Relaxed structures: Pnma LaYO3(100) on Pbam Bi2Al4O9(100)

1 cell of LaYO3(100) on 1 of Bi2Al4O9(100), with [001] along [001]; the film is strained by −3.2% and −4.5% in the plane and +3.3% along its normal. The learned potential PET-MAD placed the film on the substrate, for up to three pairs of terminations. DFT then relaxed up to 6 Å on each side of the interface, with the rest of the substrate held and the rest of the film rigid, and the same atoms of each slab alone.

The interface (20 Al, 10 Bi, 12 La, 81 O and 12 Y atoms), relaxed in r2SCAN+rVV10:
135
Lattice="5.6766 0 0 0 8.1016 0 0 0 53.76" pbc="T T F"
Bi 0.001 1.064 7.109
O 0.001 7.503 8.322
O 1.371 1.789 8.433
O 4.304 1.779 8.438
O 2.837 7.452 8.524
Al 2.838 2.262 9.206
Al 1.436 7.83 9.488
Al 4.241 7.832 9.484
O 2.837 3.84 9.827
O 2.834 0.953 10.527
O 5.676 0.478 10.56
O 1.448 6.399 10.629
O 4.227 6.402 10.63
Al 2.839 5.299 10.752
Bi 0 2.693 10.879
Bi 5.676 6.749 12.154
Al 2.837 1.318 12.298
O 0 4.592 12.341
O 2.838 4.758 12.421
O 1.407 2.356 12.477
O 4.268 2.356 12.474
O 2.838 0 13.442
Al 1.477 4.051 13.442
Al 4.199 4.051 13.442
O 1.421 5.721 14.416
O 4.256 5.721 14.416
O 2.838 3.345 14.5
O 0 3.496 14.544
Al 2.838 6.788 14.587
Bi 0 1.337 14.727
Bi 0 5.388 16.005
Al 2.838 2.737 16.145
O 2.838 7.396 16.232
O 0 7.547 16.188
O 1.421 1.67 16.316
O 4.256 1.67 16.316
Al 1.477 0 17.29
Al 4.199 0 17.29
O 2.838 4.051 17.29
O 2.838 0.706 18.347
O 1.421 6.432 18.263
O 4.256 6.432 18.263
O 0 0.554 18.391
Al 2.838 5.364 18.434
Bi 0 2.713 18.574
Bi 0 6.764 19.853
Al 2.838 1.313 19.993
O 0 4.605 20.036
O 2.838 4.757 20.08
O 1.421 2.381 20.164
O 4.256 2.381 20.164
O 2.838 0 21.137
Al 1.477 4.051 21.137
Al 4.199 4.051 21.137
O 1.414 5.741 22.106
O 4.261 5.737 22.106
O 2.832 3.342 22.184
O 0 3.513 22.255
Al 2.836 6.789 22.256
Bi 0.021 1.339 22.485
Bi 5.672 5.422 23.696
Al 2.826 2.738 23.836
O 4.225 1.657 23.994
O 2.849 7.2 23.997
O 0.001 7.627 23.984
O 1.43 1.665 24.051
O 2.824 4.15 24.851
Al 4.226 0.112 25.06
Al 1.39 0.191 25.231
Al 2.778 5.8 25.25
O 4.254 6.415 25.866
O 1.395 6.508 25.957
O 2.883 0.779 26.102
O 5.607 0.52 26.375
Bi 5.493 6.638 27.524
La 4.104 1.929 27.863
O 4.173 4.213 28.93
O 4.288 7.876 28.967
O 2.319 1.908 29.247
O 1.442 5.998 29.638
Y 2.2 3.961 30.029
Y 2.259 7.965 30.11
La 4.982 5.747 30.643
O 0.59 3.642 31.453
O 0.797 0.409 31.591
O 3.299 4.366 31.95
O 3.4 7.37 31.901
La 2.046 1.957 32.874
O 0.094 5.952 32.971
Y 5.074 8.017 33.223
Y 5.038 3.892 33.288
La 2.291 5.973 33.608
O 4.251 1.896 33.656
O 1.163 0.435 34.471
O 1.167 3.401 34.466
O 4.005 4.482 35.199
O 4.003 7.449 35.197
La 5.143 1.916 36.02
O 1.443 5.967 35.997
Y 2.212 3.94 36.4
Y 2.21 7.993 36.401
O 2.979 1.916 36.804
La 4.955 5.967 36.782
O 0.42 0.433 37.606
O 0.415 3.403 37.601
O 3.254 4.48 38.335
O 3.257 7.452 38.336
O 0.141 5.967 39.135
La 2.118 1.916 39.158
Y 5.049 3.941 39.536
Y 5.051 7.992 39.539
O 4.282 1.916 39.941
La 2.306 5.966 39.919
O 1.163 0.435 40.745
O 1.167 3.401 40.739
O 4.005 4.482 41.472
O 4.003 7.449 41.47
La 5.135 1.915 42.254
O 1.458 5.967 42.296
Y 2.228 3.933 42.689
Y 2.227 7.999 42.692
O 2.995 1.915 43.132
La 4.926 5.967 43.087
O 0.372 0.388 43.824
O 0.373 3.438 43.824
O 3.345 4.513 44.562
O 3.345 7.421 44.566
La 2.219 1.915 45.571
O 5.642 5.965 45.579
Y 5.161 3.832 45.731
Y 5.162 8.099 45.734
La 2.194 5.966 46.12
O 4.336 1.914 46.289
O 1.456 0.027 46.677
O 1.456 3.801 46.673

The strained slab of Pnma LaYO3(100) alone (12 La, 36 O and 12 Y atoms), relaxed in r2SCAN+rVV10:
60
Lattice="5.6766 0 0 0 8.1016 0 0 0 30.72" pbc="T T F"
O 4.342 4.043 6.708
O 4.342 7.895 6.71
O 1.953 1.918 6.768
O 1.536 5.969 7.012
La 5.278 1.918 7.128
Y 2.301 3.997 7.411
Y 2.3 7.941 7.412
La 5.054 5.968 7.778
O 0.565 0.456 8.797
O 0.565 3.382 8.795
O 3.203 4.362 9.403
O 3.201 7.578 9.405
La 2.038 1.919 10.239
O 0.105 5.97 10.186
Y 5.028 3.944 10.596
Y 5.027 7.996 10.596
O 4.271 1.919 10.965
La 2.276 5.969 10.969
O 1.135 0.438 11.816
O 1.139 3.404 11.81
O 3.977 4.485 12.543
O 3.974 7.453 12.542
O 1.415 5.97 13.342
La 5.115 1.919 13.365
Y 2.183 3.943 13.745
Y 2.182 7.997 13.746
O 2.951 1.919 14.149
La 4.927 5.97 14.126
O 0.387 3.406 14.946
O 0.391 0.436 14.951
O 3.226 4.483 15.68
O 3.228 7.455 15.681
La 2.09 1.919 16.503
O 0.113 5.97 16.48
Y 5.021 3.945 16.881
Y 5.022 7.996 16.884
O 4.253 1.919 17.286
La 2.278 5.969 17.264
O 1.135 0.438 18.09
O 1.139 3.404 18.084
O 3.977 4.485 18.817
O 3.974 7.453 18.815
La 5.107 1.919 19.599
O 1.43 5.97 19.641
Y 2.2 3.937 20.034
Y 2.198 8.003 20.037
La 4.898 5.97 20.432
O 2.967 1.919 20.477
O 0.343 0.391 21.169
O 0.345 3.441 21.169
O 3.317 4.516 21.907
O 3.317 7.425 21.911
La 2.191 1.919 22.916
O 5.614 5.968 22.924
Y 5.134 0.001 23.079
Y 5.133 3.835 23.076
La 2.166 5.969 23.465
O 4.308 1.918 23.634
O 1.427 0.03 24.022
O 1.428 3.805 24.018
